Relaxed structures from a DFT study of these cases:
- the reaction Zr* + F* + H2(g) → ZrH* + HF(g) at a top Zr atom (originally bonded to already come out onto the surface, 6.4 Å from its site, and has 6 F) on fluorinated monoclinic ZrO2(-111), with 18.0 F per nm²
- the reaction ZrH* + 3 F* → Zr vacancy + ZrHF3(g) at a top Zr atom (originally bonded to already come out onto the surface, 6.4 Å from its site, and has 6 F) on fluorinated monoclinic ZrO2(-111), with 18.0 F per nm²
- the reaction Zr* + 4 F* → Zr vacancy + ZrF4(g) at a top Zr atom (originally bonded to already come out onto the surface, 6.4 Å from its site, and has 6 F) on fluorinated monoclinic ZrO2(-111), with 18.0 F per nm²
- the reaction Zr* + 4 F* + H2(g) → Zr vacancy + ZrHF3(g) + HF(g) at a top Zr atom (originally bonded to already come out onto the surface, 6.4 Å from its site, and has 6 F) on fluorinated monoclinic ZrO2(-111), with 18.0 F per nm²
- the reaction Zr* + F* + SiH4(g) → ZrH* + SiH3F(g) at a top Zr atom (originally bonded to already come out onto the surface, 6.4 Å from its site, and has 6 F) on fluorinated monoclinic ZrO2(-111), with 18.0 F per nm²
- the reaction Zr* + 4 F* + SiH4(g) → Zr vacancy + ZrHF3(g) + SiH3F(g) at a top Zr atom (originally bonded to already come out onto the surface, 6.4 Å from its site, and has 6 F) on fluorinated monoclinic ZrO2(-111), with 18.0 F per nm²
- a top Zr atom (originally bonded to already come out onto the surface, 6.4 Å from its site, and has 6 F) carrying 1 H (the surface has 1 F fewer) on fluorinated monoclinic ZrO2(-111), with 18.0 F per nm²

They can include metastable forms and reference structures, such as a clean host or a free molecule. Learned potentials proposed many of the starting structures, and made any amorphous part.

A slab (F47HO48Zr36), relaxed in r2SCAN+rVV10 with the first 48 atoms held:
132
Lattice="11.9703 0 0 -4.9808 11.1149 0 0 0 30" pbc="T T F"
F 9.416 1.998 6.005
F 3.769 5.708 6.004
F -1.879 9.416 6
F 6.556 1.361 6.582
F 0.907 5.067 6.582
F 7.224 8.771 6.582
F 2.499 2.951 6.812
F 8.819 6.657 6.812
F 3.168 10.36 6.813
F -0.054 2.424 6.918
F 6.268 6.127 6.92
F 0.618 9.832 6.919
F 1.662 0.015 7.116
F 7.983 3.722 7.116
F 2.332 7.427 7.116
F 10.669 0.321 7.457
F 5.018 4.027 7.457
F -0.633 7.733 7.457
Zr 9.733 2.516 7.792
Zr 4.082 6.221 7.793
Zr -1.568 9.925 7.79
O 4.276 0.652 7.855
O -1.375 4.358 7.854
O 4.945 8.062 7.856
Zr 6.382 0.217 8.083
Zr 0.73 3.923 8.081
Zr 7.05 7.628 8.082
Zr 3.832 2.529 8.253
Zr -1.818 6.235 8.253
Zr 4.502 9.94 8.254
F 8.421 0.907 8.529
F 2.77 4.612 8.528
F -2.88 8.319 8.529
Zr 0.496 0.382 8.725
Zr 6.815 4.087 8.724
Zr 1.165 7.793 8.724
F 1.828 2.098 8.913
F 8.149 5.802 8.914
F 2.499 9.507 8.915
O 5.924 2.207 8.965
O 0.273 5.912 8.964
O 6.593 9.617 8.966
O -0.662 2.122 9.224
O 5.658 5.827 9.225
O 0.008 9.533 9.225
O 8.57 3.279 9.473
O 2.92 6.984 9.473
O -2.73 10.69 9.473
O 3.851 2.963 10.2
O -1.809 6.656 10.201
O 4.522 10.38 10.203
O 6.652 0.227 10.507
O 1.005 3.939 10.518
O 7.339 7.627 10.554
O 0.227 0.295 10.844
O 6.55 4.007 10.823
O 0.901 7.702 10.839
Zr 5.556 2.008 11.12
Zr -0.09 5.725 11.127
Zr 6.228 9.431 11.141
O 4.257 0.456 11.325
O -1.405 4.161 11.321
O 4.931 7.87 11.308
Zr 0.387 9.764 11.344
Zr -0.276 2.368 11.364
Zr 6.052 6.06 11.382
Zr 8.597 3.524 11.46
Zr 2.965 7.247 11.544
Zr -2.697 10.947 11.548
O 9.733 1.737 11.568
O 4.085 5.443 11.579
O -1.583 9.14 11.562
Zr 8.417 0.181 11.756
Zr 2.774 3.887 11.754
Zr -2.869 7.577 11.78
O 1.788 1.908 12.049
O 2.459 9.326 12.048
O 8.139 5.543 12.122
O 7.333 1.969 12.308
O 1.677 5.661 12.359
O -3.978 9.38 12.373
O 4.511 2.949 12.681
O -1.142 6.636 12.669
O 5.143 10.366 12.694
O -0.218 2.702 13.439
O 6.098 6.352 13.433
O 0.418 9.996 13.415
F 9.037 3.637 13.584
O 3.374 7.504 13.642
O 2.683 0.078 13.657
O 8.042 0.013 13.945
O 2.436 3.702 13.902
O -3.259 7.417 13.911
F 0.186 0.142 13.97
F 6.586 3.788 13.98
F 0.888 7.49 13.98
Zr 1.542 1.83 14.162
Zr 7.896 5.527 14.247
Zr 2.199 9.204 14.159
F 5.586 1.251 14.359
H 0.054 4.991 14.396
F 6.23 8.732 14.366
Zr 4.534 3.384 14.614
Zr -1.133 6.995 14.638
Zr 5.172 10.839 14.637
Zr 1.943 5.673 14.827
Zr -3.695 9.384 14.811
Zr 7.567 1.895 14.94
O 9.699 1.622 15.035
O 4.085 5.247 15.042
Zr 4.922 7.109 15.089
O -1.613 8.922 15.074
Zr -0.749 10.746 15.094
Zr -1.312 3.483 15.214
O -2.194 5.417 15.159
F 3.339 1.895 15.414
F 3.991 9.319 15.419
F 0.411 2.232 15.793
F 8.344 3.568 15.846
F 6.681 5.898 15.794
F 1.043 9.595 15.769
F 2.756 7.211 15.948
F -2.917 10.906 15.961
F 5.871 2.893 16.076
F 0.264 6.587 16.069
F 6.486 10.415 16.08
F 1.789 4.494 16.309
F 8.045 8.253 16.311
F 7.484 0.784 16.451
F 4.584 0.208 16.861
F 5.237 7.63 16.877
F -1.136 3.726 17.065

A slab (F47HO48Zr36), relaxed in r2SCAN+rVV10 with the first 48 atoms held:
132
Lattice="11.9703 0 0 -4.9808 11.1149 0 0 0 30" pbc="T T F"
F 9.416 1.998 6.005
F 3.769 5.708 6.004
F -1.879 9.416 6
F 6.556 1.361 6.582
F 0.907 5.067 6.582
F 7.224 8.771 6.582
F 2.499 2.951 6.812
F 8.819 6.657 6.812
F 3.168 10.36 6.813
F -0.054 2.424 6.918
F 6.268 6.127 6.92
F 0.618 9.832 6.919
F 1.662 0.015 7.116
F 7.983 3.722 7.116
F 2.332 7.427 7.116
F 10.669 0.321 7.457
F 5.018 4.027 7.457
F -0.633 7.733 7.457
Zr 9.733 2.516 7.792
Zr 4.082 6.221 7.793
Zr -1.568 9.925 7.79
O 4.276 0.652 7.855
O -1.375 4.358 7.854
O 4.945 8.062 7.856
Zr 6.382 0.217 8.083
Zr 0.73 3.923 8.081
Zr 7.05 7.628 8.082
Zr 3.832 2.529 8.253
Zr -1.818 6.235 8.253
Zr 4.502 9.94 8.254
F 8.421 0.907 8.529
F 2.77 4.612 8.528
F -2.88 8.319 8.529
Zr 0.496 0.382 8.725
Zr 6.815 4.087 8.724
Zr 1.165 7.793 8.724
F 1.828 2.098 8.913
F 8.149 5.802 8.914
F 2.499 9.507 8.915
O 5.924 2.207 8.965
O 0.273 5.912 8.964
O 6.593 9.617 8.966
O -0.662 2.122 9.224
O 5.658 5.827 9.225
O 0.008 9.533 9.225
O 8.57 3.279 9.473
O 2.92 6.984 9.473
O -2.73 10.69 9.473
O 3.849 2.965 10.193
O -1.807 6.673 10.208
O 4.525 10.37 10.201
O 6.657 0.229 10.502
O 1.01 3.957 10.52
O 7.333 7.654 10.547
O 0.224 0.283 10.846
O 6.543 3.999 10.838
O 0.901 7.702 10.84
Zr 5.564 2.01 11.111
Zr -0.115 5.743 11.149
Zr 6.234 9.43 11.141
O 4.258 0.454 11.304
Zr -0.278 2.37 11.339
O -1.4 4.169 11.295
O 4.92 7.873 11.322
Zr 0.378 9.765 11.328
Zr 6.047 6.067 11.366
Zr 8.604 3.542 11.53
Zr 2.966 7.247 11.532
O -1.592 9.148 11.546
Zr -2.695 10.953 11.549
O 9.733 1.733 11.576
O 4.066 5.439 11.582
Zr 8.424 0.178 11.744
Zr 2.765 3.868 11.733
Zr -2.862 7.575 11.797
O 1.77 1.914 12.038
O 2.452 9.319 12.046
O 8.115 5.599 12.059
O 7.317 1.948 12.343
O 1.661 5.679 12.397
O -3.975 9.368 12.415
O 4.471 2.905 12.656
O -1.137 6.667 12.711
O 5.131 10.347 12.69
O -0.209 2.716 13.403
O 6.086 6.352 13.414
O 0.384 9.94 13.406
O 2.693 0.134 13.63
O 8.987 3.725 13.613
O 3.278 7.457 13.672
O 8.034 0.008 13.915
F 0.137 0.158 13.946
O 2.431 3.684 13.904
F 6.487 3.803 13.898
O -3.274 7.368 13.972
Zr 2.157 9.232 14.141
Zr 1.511 1.815 14.183
Zr 7.848 5.467 14.184
F 5.576 1.251 14.34
F 0.832 7.475 14.398
F 6.198 8.715 14.358
F -0.061 5.125 14.52
Zr 4.516 3.342 14.589
Zr 5.124 10.822 14.631
Zr 2.081 5.682 14.673
Zr -1.273 7.076 14.742
Zr 7.612 2.016 14.775
Zr -3.751 9.421 14.807
O 9.7 1.607 15.024
Zr -1.397 3.469 15.042
O 4.135 5.229 14.962
O -1.685 9.031 15.011
Zr 4.937 7.109 15.136
Zr -0.761 10.81 15.097
H -2.332 5.48 15.156
F 3.328 1.889 15.445
F 3.957 9.285 15.407
F 0.347 2.287 15.768
F 8.289 3.699 15.844
F 6.67 5.909 15.776
F 1.068 9.762 15.767
F -3.059 11.04 15.878
F 5.869 2.931 16.024
F 2.861 7.09 16.012
F 6.451 10.391 16.064
F 7.501 0.928 16.322
F 1.745 4.708 16.271
F 8.065 8.298 16.323
F -0.623 6.797 16.51
F 4.393 0.104 16.929
F -1.247 3.963 16.855
F 5.307 7.678 16.892

A slab (F47HO48Zr36), relaxed in r2SCAN+rVV10 with the first 48 atoms held:
132
Lattice="11.9703 0 0 -4.9808 11.1149 0 0 0 30" pbc="T T F"
F 9.416 1.998 6.005
F 3.769 5.708 6.004
F -1.879 9.416 6
F 6.556 1.361 6.582
F 0.907 5.067 6.582
F 7.224 8.771 6.582
F 2.499 2.951 6.812
F 8.819 6.657 6.812
F 3.168 10.36 6.813
F -0.054 2.424 6.918
F 6.268 6.127 6.92
F 0.618 9.832 6.919
F 1.662 0.015 7.116
F 7.983 3.722 7.116
F 2.332 7.427 7.116
F 10.669 0.321 7.457
F 5.018 4.027 7.457
F -0.633 7.733 7.457
Zr 9.733 2.516 7.792
Zr 4.082 6.221 7.793
Zr -1.568 9.925 7.79
O 4.276 0.652 7.855
O -1.375 4.358 7.854
O 4.945 8.062 7.856
Zr 6.382 0.217 8.083
Zr 0.73 3.923 8.081
Zr 7.05 7.628 8.082
Zr 3.832 2.529 8.253
Zr -1.818 6.235 8.253
Zr 4.502 9.94 8.254
F 8.421 0.907 8.529
F 2.77 4.612 8.528
F -2.88 8.319 8.529
Zr 0.496 0.382 8.725
Zr 6.815 4.087 8.724
Zr 1.165 7.793 8.724
F 1.828 2.098 8.913
F 8.149 5.802 8.914
F 2.499 9.507 8.915
O 5.924 2.207 8.965
O 0.273 5.912 8.964
O 6.593 9.617 8.966
O -0.662 2.122 9.224
O 5.658 5.827 9.225
O 0.008 9.533 9.225
O 8.57 3.279 9.473
O 2.92 6.984 9.473
O -2.73 10.69 9.473
O 3.852 2.963 10.2
O -1.808 6.653 10.199
O 4.52 10.381 10.205
O 6.657 0.235 10.518
O 1.007 3.934 10.519
O 7.34 7.632 10.556
O 0.229 0.295 10.846
O 6.55 4.006 10.825
O 0.9 7.702 10.839
Zr 5.56 2.011 11.124
Zr -0.084 5.722 11.124
Zr 6.215 9.439 11.154
O 4.256 0.458 11.322
O -1.403 4.16 11.319
O 4.927 7.87 11.299
Zr 0.389 9.765 11.346
Zr -0.278 2.365 11.363
Zr 6.053 6.067 11.388
Zr 8.597 3.529 11.459
Zr 2.965 7.247 11.546
Zr -2.693 10.947 11.539
O 9.728 1.742 11.56
O 4.091 5.442 11.592
O -1.587 9.138 11.561
Zr 8.428 0.18 11.77
Zr 2.775 3.884 11.755
Zr -2.868 7.568 11.768
O 2.457 9.324 12.044
O 1.79 1.902 12.057
O 8.133 5.549 12.12
O 7.335 1.977 12.336
O 1.679 5.657 12.355
O -3.982 9.381 12.386
O 4.501 2.943 12.679
O -1.139 6.626 12.662
O 5.152 10.37 12.705
O -0.227 2.67 13.438
O 6.122 6.417 13.437
O 0.413 10.002 13.411
F 9.043 3.673 13.573
O 3.37 7.506 13.64
O 2.663 0.049 13.658
O 8.026 0.011 13.945
O 2.427 3.696 13.907
O -3.236 7.415 13.905
F 6.557 3.826 13.955
F 0.89 7.487 13.972
F 0.174 0.114 14.091
Zr 1.527 1.82 14.167
Zr 2.19 9.204 14.153
F 5.565 1.255 14.35
Zr 7.894 5.533 14.258
H 0.057 4.981 14.393
F 6.234 8.809 14.466
Zr 4.514 3.39 14.611
Zr -1.12 6.989 14.631
Zr -3.632 9.385 14.721
Zr 5.127 10.86 14.693
Zr 1.953 5.674 14.824
Zr 7.548 1.922 14.9
O 9.658 1.671 15.003
O 4.097 5.264 15.011
Zr 4.925 7.137 15.098
O -1.581 8.92 15.063
Zr -0.743 10.756 15.111
Zr -1.322 3.492 15.22
O -2.191 5.428 15.172
F 3.332 1.881 15.405
F 3.952 9.303 15.422
F 0.422 2.294 15.799
F 8.289 3.621 15.806
F 6.685 5.932 15.799
F 1.038 9.606 15.769
F 2.752 7.204 15.95
F -2.929 10.895 15.954
F 5.854 2.905 16.06
F 0.273 6.578 16.065
F 1.829 4.507 16.319
F 8.017 8.359 16.284
F 6.204 10.605 16.276
F 7.471 0.811 16.416
F 4.577 0.21 16.879
F 5.202 7.608 16.903
F -1.21 3.687 17.08

A slab (F47HO48Zr36), relaxed in r2SCAN+rVV10 with the first 48 atoms held:
132
Lattice="11.9703 0 0 -4.9808 11.1149 0 0 0 30" pbc="T T F"
F 9.416 1.998 6.005
F 3.769 5.708 6.004
F -1.879 9.416 6
F 6.556 1.361 6.582
F 0.907 5.067 6.582
F 7.224 8.771 6.582
F 2.499 2.951 6.812
F 8.819 6.657 6.812
F 3.168 10.36 6.813
F -0.054 2.424 6.918
F 6.268 6.127 6.92
F 0.618 9.832 6.919
F 1.662 0.015 7.116
F 7.983 3.722 7.116
F 2.332 7.427 7.116
F 10.669 0.321 7.457
F 5.018 4.027 7.457
F -0.633 7.733 7.457
Zr 9.733 2.516 7.792
Zr 4.082 6.221 7.793
Zr -1.568 9.925 7.79
O 4.276 0.652 7.855
O -1.375 4.358 7.854
O 4.945 8.062 7.856
Zr 6.382 0.217 8.083
Zr 0.73 3.923 8.081
Zr 7.05 7.628 8.082
Zr 3.832 2.529 8.253
Zr -1.818 6.235 8.253
Zr 4.502 9.94 8.254
F 8.421 0.907 8.529
F 2.77 4.612 8.528
F -2.88 8.319 8.529
Zr 0.496 0.382 8.725
Zr 6.815 4.087 8.724
Zr 1.165 7.793 8.724
F 1.828 2.098 8.913
F 8.149 5.802 8.914
F 2.499 9.507 8.915
O 5.924 2.207 8.965
O 0.273 5.912 8.964
O 6.593 9.617 8.966
O -0.662 2.122 9.224
O 5.658 5.827 9.225
O 0.008 9.533 9.225
O 8.57 3.279 9.473
O 2.92 6.984 9.473
O -2.73 10.69 9.473
O 3.85 2.967 10.197
O -1.803 6.673 10.2
O 4.521 10.371 10.204
O 6.654 0.238 10.512
O 1.007 3.946 10.509
O 7.33 7.65 10.526
O 0.226 0.285 10.843
O 6.544 3.996 10.839
O 0.896 7.703 10.838
Zr 5.554 2.017 11.123
Zr -0.092 5.727 11.122
Zr 6.226 9.431 11.137
O 4.251 0.458 11.308
Zr -0.282 2.362 11.329
O -1.395 4.168 11.305
O 4.926 7.872 11.318
Zr 0.384 9.769 11.339
Zr 6.044 6.065 11.355
Zr 8.604 3.541 11.529
Zr 2.96 7.248 11.543
Zr -2.693 10.947 11.548
O 9.721 1.734 11.558
O 4.077 5.442 11.577
O -1.583 9.143 11.566
Zr 2.767 3.885 11.747
Zr 8.419 0.18 11.754
Zr -2.884 7.579 11.766
O 1.778 1.911 12.038
O 2.452 9.32 12.044
O 8.112 5.603 12.054
O 7.314 1.956 12.36
O 1.673 5.671 12.356
O -3.978 9.361 12.39
O 4.466 2.926 12.679
O -1.17 6.648 12.679
O 5.147 10.359 12.696
O -0.252 2.618 13.396
O 6.09 6.336 13.416
O 0.417 10.024 13.409
O 8.996 3.739 13.617
O 2.676 0.097 13.654
O 3.341 7.491 13.656
O 8.047 0.009 13.92
O 2.398 3.703 13.905
F 6.486 3.811 13.929
F 0.179 0.112 13.986
O -3.249 7.371 13.95
F 0.85 7.509 14.001
Zr 1.516 1.822 14.154
Zr 7.862 5.478 14.185
Zr 2.184 9.226 14.154
F -0.069 5.004 14.324
F 5.559 1.284 14.36
F 6.229 8.709 14.365
Zr 4.488 3.377 14.617
Zr -1.187 7.051 14.625
Zr 5.155 10.817 14.64
Zr 7.59 2.008 14.786
Zr 1.953 5.698 14.8
Zr -3.709 9.387 14.818
Zr -1.405 3.428 15.033
O 4.054 5.26 15.017
O -1.614 8.957 15.024
O 9.681 1.587 15.067
Zr 4.926 7.099 15.084
Zr -0.744 10.791 15.095
H -2.29 5.524 15.189
F 3.304 1.89 15.431
F 3.98 9.3 15.419
F 0.341 2.246 15.756
F 6.68 5.903 15.767
F 1.031 9.626 15.765
F 8.322 3.673 15.861
F 5.842 2.969 16.048
F 2.715 7.2 15.963
F -2.937 10.908 15.958
F 0.113 6.636 16.091
F 6.476 10.375 16.083
F 7.437 0.907 16.318
F 1.78 4.556 16.301
F 8.086 8.258 16.328
F -1.159 4.062 16.799
F 4.538 0.191 16.886
F 5.221 7.605 16.878

A slab (F47HO48Zr36), relaxed in r2SCAN+rVV10 with the first 48 atoms held:
132
Lattice="11.9703 0 0 -4.9808 11.1149 0 0 0 30" pbc="T T F"
F 9.416 1.998 6.005
F 3.769 5.708 6.004
F -1.879 9.416 6
F 6.556 1.361 6.582
F 0.907 5.067 6.582
F 7.224 8.771 6.582
F 2.499 2.951 6.812
F 8.819 6.657 6.812
F 3.168 10.36 6.813
F -0.054 2.424 6.918
F 6.268 6.127 6.92
F 0.618 9.832 6.919
F 1.662 0.015 7.116
F 7.983 3.722 7.116
F 2.332 7.427 7.116
F 10.669 0.321 7.457
F 5.018 4.027 7.457
F -0.633 7.733 7.457
Zr 9.733 2.516 7.792
Zr 4.082 6.221 7.793
Zr -1.568 9.925 7.79
O 4.276 0.652 7.855
O -1.375 4.358 7.854
O 4.945 8.062 7.856
Zr 6.382 0.217 8.083
Zr 0.73 3.923 8.081
Zr 7.05 7.628 8.082
Zr 3.832 2.529 8.253
Zr -1.818 6.235 8.253
Zr 4.502 9.94 8.254
F 8.421 0.907 8.529
F 2.77 4.612 8.528
F -2.88 8.319 8.529
Zr 0.496 0.382 8.725
Zr 6.815 4.087 8.724
Zr 1.165 7.793 8.724
F 1.828 2.098 8.913
F 8.149 5.802 8.914
F 2.499 9.507 8.915
O 5.924 2.207 8.965
O 0.273 5.912 8.964
O 6.593 9.617 8.966
O -0.662 2.122 9.224
O 5.658 5.827 9.225
O 0.008 9.533 9.225
O 8.57 3.279 9.473
O 2.92 6.984 9.473
O -2.73 10.69 9.473
O 3.837 2.943 10.207
O -1.811 6.656 10.207
O 4.533 10.416 10.188
O 6.662 0.235 10.532
O 1.016 3.934 10.533
O 7.327 7.642 10.545
O 0.232 0.308 10.822
O 6.545 4.006 10.814
O 0.899 7.699 10.846
Zr 5.572 2.019 11.128
Zr -0.108 5.744 11.159
Zr 6.205 9.441 11.15
O 4.258 0.462 11.314
Zr -0.271 2.355 11.281
O -1.391 4.155 11.294
Zr 6.028 6.078 11.341
O 4.9 7.868 11.257
Zr 0.39 9.773 11.345
Zr 8.601 3.552 11.487
Zr 2.958 7.246 11.54
O -1.588 9.149 11.549
Zr -2.689 10.962 11.537
O 9.777 1.767 11.628
O 4.06 5.434 11.593
Zr 8.452 0.176 11.778
Zr 2.775 3.85 11.796
Zr -2.863 7.58 11.782
O 2.469 9.322 12.034
O 1.723 1.9 12.142
O 8.078 5.592 12.069
O 7.388 1.999 12.308
O 1.645 5.655 12.404
O -3.978 9.395 12.355
O 4.516 2.928 12.669
O -1.147 6.647 12.711
O 5.132 10.301 12.669
F -0.221 2.789 13.428
O 6.036 6.467 13.409
O 0.418 9.958 13.406
O 2.739 0.04 13.634
F 9.24 3.977 13.609
O 3.278 7.45 13.652
O 8.062 0.026 13.924
O 2.448 3.694 13.937
O -3.251 7.453 13.927
O 0.169 0.197 14.142
O 6.657 3.811 14.081
Zr 2.193 9.23 14.136
Zr 7.662 5.557 14.167
F 5.625 1.234 14.334
Zr 1.556 1.675 14.284
F 0.82 7.461 14.289
F 6.231 8.827 14.536
Zr 4.676 3.433 14.606
F -0.165 5.053 14.583
Zr -3.652 9.53 14.636
Zr 2.074 5.658 14.681
Zr -1.258 7.114 14.738
Zr 5.212 10.92 14.683
O 9.712 1.767 14.857
Zr 7.595 1.992 14.865
O 4.14 5.296 15.034
O -1.596 9.043 15.049
Zr -0.682 10.829 15.15
Zr 4.873 7.224 15.221
F 3.445 1.882 15.358
Zr -1.455 3.522 15.439
F 3.967 9.28 15.361
F 9.473 5.543 15.479
F 0.345 2.45 15.791
H 8.506 3.47 15.831
F 6.678 6.153 15.828
F 1.113 9.766 15.775
F 2.015 0.029 15.888
F 2.757 7.176 15.972
F 5.866 2.834 16.15
F 1.685 4.77 16.314
F 8.033 8.647 16.296
F 7.605 0.916 16.423
F -0.439 6.835 16.449
F 5.904 10.714 16.452
F 4.478 0.138 16.975
F 5.1 7.636 17.037
F -1.454 3.699 17.291

A slab (F47HO48Zr36), relaxed in r2SCAN+rVV10 with the first 48 atoms held:
132
Lattice="11.9703 0 0 -4.9808 11.1149 0 0 0 30" pbc="T T F"
F 9.416 1.998 6.005
F 3.769 5.708 6.004
F -1.879 9.416 6
F 6.556 1.361 6.582
F 0.907 5.067 6.582
F 7.224 8.771 6.582
F 2.499 2.951 6.812
F 8.819 6.657 6.812
F 3.168 10.36 6.813
F -0.054 2.424 6.918
F 6.268 6.127 6.92
F 0.618 9.832 6.919
F 1.662 0.015 7.116
F 7.983 3.722 7.116
F 2.332 7.427 7.116
F 10.669 0.321 7.457
F 5.018 4.027 7.457
F -0.633 7.733 7.457
Zr 9.733 2.516 7.792
Zr 4.082 6.221 7.793
Zr -1.568 9.925 7.79
O 4.276 0.652 7.855
O -1.375 4.358 7.854
O 4.945 8.062 7.856
Zr 6.382 0.217 8.083
Zr 0.73 3.923 8.081
Zr 7.05 7.628 8.082
Zr 3.832 2.529 8.253
Zr -1.818 6.235 8.253
Zr 4.502 9.94 8.254
F 8.421 0.907 8.529
F 2.77 4.612 8.528
F -2.88 8.319 8.529
Zr 0.496 0.382 8.725
Zr 6.815 4.087 8.724
Zr 1.165 7.793 8.724
F 1.828 2.098 8.913
F 8.149 5.802 8.914
F 2.499 9.507 8.915
O 5.924 2.207 8.965
O 0.273 5.912 8.964
O 6.593 9.617 8.966
O -0.662 2.122 9.224
O 5.658 5.827 9.225
O 0.008 9.533 9.225
O 8.57 3.279 9.473
O 2.92 6.984 9.473
O -2.73 10.69 9.473
O 3.83 2.948 10.202
O -1.813 6.643 10.213
O 4.53 10.403 10.194
O 6.645 0.213 10.508
O 1.013 3.932 10.536
O 7.33 7.637 10.565
O 0.235 0.308 10.829
O 6.543 4.015 10.818
O 0.909 7.708 10.841
Zr 5.563 2.005 11.118
Zr -0.099 5.736 11.146
Zr 6.196 9.451 11.178
O 4.256 0.446 11.329
Zr -0.274 2.355 11.293
O 4.903 7.87 11.281
Zr 0.387 9.767 11.342
O -1.386 4.165 11.36
Zr 6.041 6.073 11.373
Zr 8.586 3.539 11.477
Zr 2.963 7.254 11.535
O -1.598 9.143 11.526
Zr -2.691 10.949 11.541
O 9.772 1.756 11.587
O 4.068 5.436 11.613
Zr 8.454 0.182 11.772
Zr 2.784 3.849 11.794
Zr -2.876 7.582 11.788
O 8.13 5.571 12.098
O 2.48 9.341 12.052
O 1.736 1.894 12.151
O 7.354 1.969 12.254
O 1.655 5.677 12.393
O -3.977 9.394 12.37
O 4.48 2.883 12.658
O -1.086 6.731 12.693
O 5.139 10.343 12.696
F -0.227 2.738 13.422
O 6.078 6.483 13.41
O 0.415 9.9 13.427
F 9.019 3.595 13.566
O 3.23 7.453 13.667
O -2.235 11.113 13.651
O 8.084 0.108 13.951
O 2.464 3.709 13.954
O 6.578 3.804 14.006
O -3.241 7.449 13.957
Zr 2.214 9.265 14.146
O 0.186 0.209 14.191
Zr 7.7 5.468 14.188
Zr 1.57 1.672 14.274
F 5.659 1.217 14.372
F -0.041 5.042 14.452
H -2.309 5.368 14.498
F 6.262 8.849 14.531
Zr 4.659 3.412 14.595
F 0.805 7.453 14.617
Zr 2.148 5.69 14.656
Zr -1.296 7.002 14.667
Zr -3.636 9.509 14.68
Zr 5.228 11.017 14.736
Zr 7.624 2.069 14.85
O 4.187 5.296 15.027
O 9.76 1.862 15.087
O -1.564 8.96 15.137
Zr 4.938 7.242 15.225
Zr -0.683 10.778 15.167
F 4.009 9.313 15.323
F 3.446 1.855 15.36
Zr -1.36 3.687 15.587
F 0.446 2.591 15.773
F 8.444 3.948 15.847
F 6.741 6.163 15.821
F 1.181 9.837 15.796
F -2.94 11.109 15.916
F 2.909 7.175 16.015
F 5.887 2.882 16.135
F 1.569 4.994 16.341
F 8.025 8.647 16.341
F 7.611 1.034 16.435
F -1.311 5.886 16.375
F 5.908 10.687 16.484
F 4.472 0.106 16.991
F 5.234 7.706 17.016
F -1.381 3.454 17.423

A slab (F47HO48Zr36), relaxed in r2SCAN+rVV10 with the first 48 atoms held:
132
Lattice="11.9703 0 0 -4.9808 11.1149 0 0 0 30" pbc="T T F"
F 9.416 1.998 6.005
F 3.769 5.708 6.004
F -1.879 9.416 6
F 6.556 1.361 6.582
F 0.907 5.067 6.582
F 7.224 8.771 6.582
F 2.499 2.951 6.812
F 8.819 6.657 6.812
F 3.168 10.36 6.813
F -0.054 2.424 6.918
F 6.268 6.127 6.92
F 0.618 9.832 6.919
F 1.662 0.015 7.116
F 7.983 3.722 7.116
F 2.332 7.427 7.116
F 10.669 0.321 7.457
F 5.018 4.027 7.457
F -0.633 7.733 7.457
Zr 9.733 2.516 7.792
Zr 4.082 6.221 7.793
Zr -1.568 9.925 7.79
O 4.276 0.652 7.855
O -1.375 4.358 7.854
O 4.945 8.062 7.856
Zr 6.382 0.217 8.083
Zr 0.73 3.923 8.081
Zr 7.05 7.628 8.082
Zr 3.832 2.529 8.253
Zr -1.818 6.235 8.253
Zr 4.502 9.94 8.254
F 8.421 0.907 8.529
F 2.77 4.612 8.528
F -2.88 8.319 8.529
Zr 0.496 0.382 8.725
Zr 6.815 4.087 8.724
Zr 1.165 7.793 8.724
F 1.828 2.098 8.913
F 8.149 5.802 8.914
F 2.499 9.507 8.915
O 5.924 2.207 8.965
O 0.273 5.912 8.964
O 6.593 9.617 8.966
O -0.662 2.122 9.224
O 5.658 5.827 9.225
O 0.008 9.533 9.225
O 8.57 3.279 9.473
O 2.92 6.984 9.473
O -2.73 10.69 9.473
O 3.837 2.949 10.201
O -1.812 6.66 10.206
O 4.533 10.413 10.191
O 6.658 0.23 10.526
O 1.018 3.935 10.53
O 7.329 7.639 10.558
O 0.233 0.307 10.824
O 6.546 4.009 10.815
O 0.903 7.705 10.843
Zr 5.57 2.015 11.122
Zr -0.108 5.747 11.155
Zr 6.204 9.442 11.161
O 4.257 0.455 11.31
Zr -0.273 2.356 11.278
O -1.388 4.157 11.284
O 4.906 7.866 11.274
Zr 0.387 9.77 11.344
Zr 6.04 6.074 11.371
Zr 8.597 3.555 11.481
Zr 2.963 7.25 11.536
O -1.593 9.146 11.548
Zr -2.689 10.957 11.538
O 9.779 1.767 11.633
O 4.069 5.434 11.613
Zr 8.452 0.179 11.774
Zr 2.773 3.854 11.785
Zr -2.867 7.573 11.791
O 2.474 9.329 12.041
O 1.718 1.905 12.144
O 8.1 5.583 12.085
O 7.383 1.993 12.292
O 1.649 5.671 12.397
O -3.977 9.395 12.368
O 4.483 2.895 12.651
O -1.136 6.655 12.702
O 5.128 10.316 12.678
F -0.226 2.805 13.43
O 6.08 6.473 13.428
O 0.415 9.932 13.411
O 2.741 0.04 13.634
F 9.237 3.913 13.576
O 3.272 7.453 13.654
O 8.058 0.062 13.933
O 2.456 3.71 13.937
O 6.616 3.807 14.002
O -3.252 7.441 13.954
O 0.166 0.225 14.144
Zr 2.201 9.24 14.139
Zr 7.715 5.505 14.209
F 5.637 1.22 14.314
Zr 1.569 1.684 14.277
F 0.828 7.467 14.414
F -0.113 5.077 14.544
F 6.242 8.853 14.523
Zr 4.67 3.441 14.572
Zr -3.653 9.538 14.649
Zr 2.119 5.685 14.667
Zr -1.279 7.099 14.728
Zr 5.212 10.967 14.691
O 9.7 1.816 14.936
Zr 7.565 2.01 14.859
O 4.17 5.305 15.022
O -1.607 9.047 15.071
H -2.376 5.528 15.197
Zr 4.917 7.236 15.21
Zr -0.685 10.821 15.151
F 3.457 1.882 15.344
F 3.988 9.301 15.337
Zr -1.399 3.595 15.402
F 0.377 2.52 15.779
F 8.395 3.762 15.827
F 6.718 6.135 15.838
F 1.134 9.8 15.779
F 2.002 0.052 15.887
F 2.836 7.186 15.988
F 5.86 2.83 16.115
F 1.679 4.853 16.318
F 8.014 8.673 16.312
F 7.579 0.947 16.424
F -0.709 6.691 16.51
F 5.904 10.727 16.453
F 4.463 0.132 16.977
F 5.185 7.683 17.011
F -1.372 3.86 17.238
